Relaxed structures from a DFT study of gaseous n-C3F7OCH3; name: heptafluoropropyl methyl ether

They can include metastable forms and fragments. An ion may have rearranged or come apart. Learned potentials proposed many of the starting structures.

The neutral form of the molecule with SMILES COC(F)(F)C(F)(F)C(F)(F)F (4 C, 7 F, 3 H and 1 O atoms, singlet), relaxed in ωB97X-D3(BJ):
15
pbc="F F F"
C 2.016 0.374 1.238
O 0.671 0.067 0.834
C 0.515 -0.325 -0.442
F 0.908 0.627 -1.33
F 1.249 -1.432 -0.739
C -0.982 -0.675 -0.693
F -1.134 -0.948 -2.005
F -1.295 -1.776 0.02
C -2.007 0.439 -0.316
F -1.669 1.603 -0.881
F -2.077 0.603 1.005
F -3.216 0.081 -0.763
H 1.941 0.698 2.283
H 2.428 1.185 0.622
H 2.651 -0.521 1.168

The cation of the molecule with SMILES COC(F)(F)C(F)(F)C(F)(F)F (4 C, 7 F, 3 H and 1 O atoms, charge +1, doublet), relaxed in ωB97X-D3(BJ):
15
pbc="F F F"
C 0.887 -0.236 2.03
O 1.437 0.212 0.705
C 1.625 -0.573 -0.231
F 2.083 -0.153 -1.328
F 1.445 -1.829 -0.147
C -1.156 -0.372 -1.258
F -1.116 -0.714 -2.522
F -1.874 -1.195 -0.519
C -1.383 1.118 -0.982
F -0.411 1.818 -1.577
F -1.307 1.316 0.347
F -2.562 1.539 -1.417
H 0.7 0.705 2.554
H 1.667 -0.839 2.511
H -0.036 -0.796 1.835

The anion of the molecule with SMILES COC(F)(F)C(F)(F)C(F)(F)F (4 C, 7 F, 3 H and 1 O atoms, charge -1, doublet), relaxed in ωB97X-D3(BJ):
15
pbc="F F F"
C 3.252 0.342 2.059
O 0.505 0.544 0.201
C 0.18 -0.086 -0.813
F 0.261 0.639 -2.059
F 0.987 -1.242 -1.129
C -1.276 -0.676 -0.828
F -1.614 -1.239 -2.023
F -1.391 -1.654 0.115
C -2.389 0.359 -0.499
F -2.344 1.426 -1.307
F -2.334 0.781 0.767
F -3.607 -0.216 -0.669
H 3.417 1.086 2.843
H 2.364 0.39 1.415
H 3.99 -0.454 1.927

The neutral form of the molecule with SMILES CO[C](F)C(F)(F)C(F)(F)F (4 C, 6 F, 3 H and 1 O atoms, doublet), relaxed in ωB97X-D3(BJ):
14
pbc="F F F"
C 2.435 -0.377 -0.191
O 1.014 -0.429 -0.389
C 0.261 -0.198 0.685
F 0.581 0.9 1.402
C -1.23 -0.362 0.462
F -1.474 -1.617 0.016
F -1.868 -0.179 1.642
C -1.877 0.622 -0.562
F -3.202 0.448 -0.601
F -1.621 1.887 -0.206
F -1.383 0.416 -1.788
H 2.731 -1.079 0.604
H 2.883 -0.675 -1.146
H 2.75 0.644 0.071

The cation of the molecule with SMILES CO[C](F)C(F)(F)C(F)(F)F (4 C, 6 F, 3 H and 1 O atoms, charge +1, singlet), relaxed in ωB97X-D3(BJ):
14
pbc="F F F"
C 2.547 0.094 -0.114
O 1.129 -0.368 -0.311
C 0.235 -0.163 0.512
F 0.459 0.464 1.599
C -1.217 -0.657 0.248
F -1.769 -0.916 1.433
F -1.143 -1.756 -0.499
C -2.034 0.455 -0.501
F -3.272 0.052 -0.675
F -1.442 0.69 -1.673
F -1.995 1.566 0.24
H 3.026 -0.145 -1.068
H 2.519 1.171 0.089
H 2.957 -0.488 0.72

The anion of the molecule with SMILES CO[C](F)C(F)(F)C(F)(F)F (4 C, 6 F, 3 H and 1 O atoms, charge -1, singlet), relaxed in ωB97X-D3(BJ):
14
pbc="F F F"
C 2.095 0.943 0.299
O 0.782 0.617 0.677
C -0.154 0.839 -0.362
F -0.696 2.166 -0.109
C -1.31 -0.068 -0.06
F -1.835 -0.032 1.241
F -2.384 0.23 -0.862
C -1.017 -1.576 -0.304
F -0.663 -1.831 -1.575
F -0.053 -2.062 0.494
F -2.13 -2.315 -0.06
H 2.397 0.394 -0.613
H 2.205 2.026 0.1
H 2.763 0.669 1.136

The neutral form of the molecule with SMILES [CH2]OC(F)(F)C(F)(F)C(F)(F)F (4 C, 7 F, 2 H and 1 O atoms, doublet), relaxed in ωB97X-D3(BJ):
14
pbc="F F F"
C 2.31 0.658 0.816
O 0.965 0.361 0.707
C 0.598 -0.477 -0.298
F 1.203 -1.684 -0.192
F 0.932 0.015 -1.512
C -0.941 -0.708 -0.23
F -1.224 -1.401 0.891
F -1.291 -1.448 -1.302
C -1.822 0.579 -0.23
F -1.498 1.371 -1.257
F -3.105 0.221 -0.353
F -1.68 1.26 0.907
H 2.526 1.292 1.675
H 3.027 -0.038 0.379

The cation of the molecule with SMILES [CH2]OC(F)(F)C(F)(F)C(F)(F)F (4 C, 7 F, 2 H and 1 O atoms, charge +1, singlet), relaxed in ωB97X-D3(BJ):
14
pbc="F F F"
C 2.257 -0.043 -1.134
O 1.392 0.814 -0.88
C 0.468 0.669 0.323
F 1.122 -0.021 1.232
F 0.256 1.895 0.692
C -0.794 -0.075 -0.22
F -0.342 -1.224 -0.771
F -1.34 0.694 -1.163
C -1.856 -0.413 0.883
F -2.913 -0.945 0.296
F -2.192 0.709 1.516
F -1.328 -1.276 1.749
H 2.413 -0.917 -0.48
H 2.857 0.132 -2.042

The anion of the molecule with SMILES [CH2]OC(F)(F)C(F)(F)C(F)(F)F (4 C, 7 F, 2 H and 1 O atoms, charge -1, singlet), relaxed in ωB97X-D3(BJ):
14
pbc="F F F"
C 2.669 0.29 0.007
O 1.144 0.162 0.323
C 0.463 -0.615 -0.466
F 0.86 -1.937 -0.501
F 0.43 -0.235 -1.794
C -1.025 -0.651 0.014
F -1.12 -1.316 1.193
F -1.795 -1.314 -0.89
C -1.69 0.739 0.236
F -1.548 1.534 -0.831
F -3.018 0.563 0.435
F -1.212 1.366 1.31
H 2.755 1.399 -0.037
H 3.089 0.013 1

The neutral form of the molecule with SMILES COC(F)(F)[C](F)C(F)(F)F (4 C, 6 F, 3 H and 1 O atoms, doublet), relaxed in ωB97X-D3(BJ):
14
pbc="F F F"
C 2.153 0.26 0.689
O 0.89 -0.229 0.21
C -0.203 0.424 0.652
F -0.142 1.768 0.371
F -0.33 0.364 2.011
C -1.427 -0.175 0.011
F -2.576 0.342 0.417
C -1.44 -0.813 -1.359
F -0.934 0.015 -2.299
F -0.717 -1.941 -1.386
F -2.699 -1.109 -1.709
H 2.332 1.283 0.329
H 2.906 -0.421 0.274
H 2.186 0.231 1.788

The cation of the molecule with SMILES COC(F)(F)[C](F)C(F)(F)F (4 C, 6 F, 3 H and 1 O atoms, charge +1, singlet), relaxed in ωB97X-D3(BJ):
14
pbc="F F F"
C 2.524 0.429 0.25
O 1.135 0.459 -0.325
C 0.117 0.391 0.366
F -1.165 0.952 -1.502
F 0.175 0.293 1.636
C -1.293 0.419 -0.29
F -2.075 1.169 0.487
C -1.861 -1.041 -0.401
F -0.956 -1.779 -1.055
F -2.018 -1.532 0.827
F -3.004 -1.023 -1.049
H 2.583 1.21 1.018
H 3.161 0.636 -0.615
H 2.677 -0.58 0.653

The anion of the molecule with SMILES COC(F)(F)[C](F)C(F)(F)F (4 C, 6 F, 3 H and 1 O atoms, charge -1, singlet), relaxed in ωB97X-D3(BJ):
14
pbc="F F F"
C 1.771 -0.279 0.852
O 0.804 0.76 0.905
C -0.515 0.349 0.887
F -1.217 1.549 1.052
F -0.792 -0.318 2.08
C -0.909 -0.501 -0.254
F -2.27 -0.89 -0.091
C -0.779 0.078 -1.599
F -1.556 1.194 -1.91
F 0.495 0.474 -1.885
F -1.135 -0.813 -2.58
H 1.551 -1.062 1.595
H 2.735 0.196 1.094
H 1.816 -0.737 -0.146
